Relaxed crystal structures

LiMn7Se8 (Fm-3m), relaxed in r2SCAN:
{"group": "Fm-3m", "cell": {"a": 10.795}, "sites": [["Li", "4a", 0, 0, 0], ["Mn", "4b", 0.5, 0.5, 0.5], ["Mn", "24d", 0, 0.25, 0.25], ["Se", "8c", 0.25, 0.25, 0.25], ["Se", "24e", 0.2521, 0, 0]]}

Na2LiMnH6 (Fm-3m), relaxed in r2SCAN:
{"group": "Fm-3m", "cell": {"a": 7.186}, "sites": [["Mn", "4a", 0, 0, 0], ["Li", "4b", 0.5, 0.5, 0.5], ["Na", "8c", 0.25, 0.25, 0.25], ["H", "24e", 0.2296, 0, 0]]}

KMn2H6 (Fm-3m), relaxed in r2SCAN:
{"group": "Fm-3m", "cell": {"a": 7.472}, "sites": [["K", "4a", 0, 0, 0], ["Mn", "8c", 0.25, 0.25, 0.25], ["H", "24d", 0, 0.25, 0.25]]}

K4LiMn3H12 (Im-3m), relaxed in r2SCAN:
{"group": "Im-3m", "cell": {"a": 7.899}, "sites": [["Li", "2a", 0, 0, 0], ["Mn", "6b", 0, 0.5, 0.5], ["K", "8c", 0.25, 0.25, 0.25], ["H", "12d", 0.25, 0, 0.5], ["H", "12e", 0.2718, 0, 0]]}

K2VMnH6 (Fm-3m), relaxed in r2SCAN:
{"group": "Fm-3m", "cell": {"a": 7.844}, "sites": [["Mn", "4a", 0, 0, 0], ["V", "4b", 0.5, 0.5, 0.5], ["K", "8c", 0.25, 0.25, 0.25], ["H", "24e", 0.2507, 0, 0]]}

Na2VMnH6 (Fm-3m), relaxed in r2SCAN:
{"group": "Fm-3m", "cell": {"a": 7.444}, "sites": [["Mn", "4a", 0, 0, 0], ["V", "4b", 0.5, 0.5, 0.5], ["Na", "8c", 0.25, 0.25, 0.25], ["H", "24e", 0.2519, 0, 0]]}

Na2MnCoH6 (Fm-3m), relaxed in r2SCAN:
{"group": "Fm-3m", "cell": {"a": 7.106}, "sites": [["Mn", "4a", 0, 0, 0], ["Co", "4b", 0.5, 0.5, 0.5], ["Na", "8c", 0.25, 0.25, 0.25], ["H", "24e", 0.2635, 0, 0]]}

K2LiMnH6 (Fm-3m), relaxed in r2SCAN:
{"group": "Fm-3m", "cell": {"a": 7.89}, "sites": [["Mn", "4a", 0, 0, 0], ["Li", "4b", 0.5, 0.5, 0.5], ["K", "8c", 0.25, 0.25, 0.25], ["H", "24e", 0.2262, 0, 0]]}

K2NaMnH6 (Fm-3m), relaxed in r2SCAN:
{"group": "Fm-3m", "cell": {"a": 8.161}, "sites": [["Mn", "4a", 0, 0, 0], ["Na", "4b", 0.5, 0.5, 0.5], ["K", "8c", 0.25, 0.25, 0.25], ["H", "24e", 0.2163, 0, 0]]}

Rb2NaMnH6 (Fm-3m), relaxed in r2SCAN:
{"group": "Fm-3m", "cell": {"a": 8.405}, "sites": [["Mn", "4a", 0, 0, 0], ["Na", "4b", 0.5, 0.5, 0.5], ["Rb", "8c", 0.25, 0.25, 0.25], ["H", "24e", 0.2116, 0, 0]]}

K2NaMnH6 (P-3m1), relaxed in r2SCAN:
{"group": "P-3m1", "cell": {"a": 5.774, "c": 5.613}, "sites": [["K", "2d", "1/3", "2/3", 0.3401], ["Na", "1a", 0, 0, 0], ["Mn", "1b", 0, 0, 0.5], ["H", "6i", 0.1363, 0.8637, 0.6722]]}

K2NaMnH6 (Fm-3m), relaxed in r2SCAN:
{"group": "Fm-3m", "cell": {"a": 7.998}, "sites": [["K", "8c", 0.25, 0.25, 0.25], ["Na", "4a", 0, 0, 0], ["Mn", "4b", 0.5, 0.5, 0.5], ["H", "24e", 0.2904, 0, 0]]}

MnCo2P (Fm-3m), relaxed in r2SCAN:
{"group": "Fm-3m", "cell": {"a": 5.584}, "sites": [["Co", "8c", 0.25, 0.25, 0.25], ["Mn", "4a", 0, 0, 0], ["P", "4b", 0.5, 0.5, 0.5]]}

Cs2KMnH6 (I4/mmm), relaxed in r2SCAN:
{"group": "I4/mmm", "cell": {"a": 6.245, "c": 9.379}, "sites": [["Cs", "4d", 0, 0.5, 0.25], ["K", "2a", 0, 0, 0], ["Mn", "2b", 0, 0, 0.5], ["H", "4e", 0, 0, 0.291], ["H", "8h", 0.306, 0.306, 0]]}

K2MnAgH6 (Fm-3m), relaxed in r2SCAN:
{"group": "Fm-3m", "cell": {"a": 7.857}, "sites": [["Mn", "4a", 0, 0, 0], ["Ag", "4b", 0.5, 0.5, 0.5], ["K", "8c", 0.25, 0.25, 0.25], ["H", "24e", 0.2318, 0, 0]]}

Co2MnSi (P4/mmm), relaxed in r2SCAN:
{"group": "P4/mmm", "cell": {"a": 3.9, "c": 2.881}, "sites": [["Mn", "1a", 0, 0, 0], ["Si", "1c", 0.5, 0.5, 0], ["Co", "2e", 0, 0.5, 0.5]]}

Co2MnSi (Cmcm), relaxed in r2SCAN:
{"group": "Cmcm", "cell": {"a": 5.558, "b": 8.003, "c": 3.939}, "sites": [["Si", "4c", 0, 0.3635, 0.25], ["Mn", "4c", 0, 0.8728, 0.25], ["Co", "8g", 0.2587, 0.1202, 0.25]]}
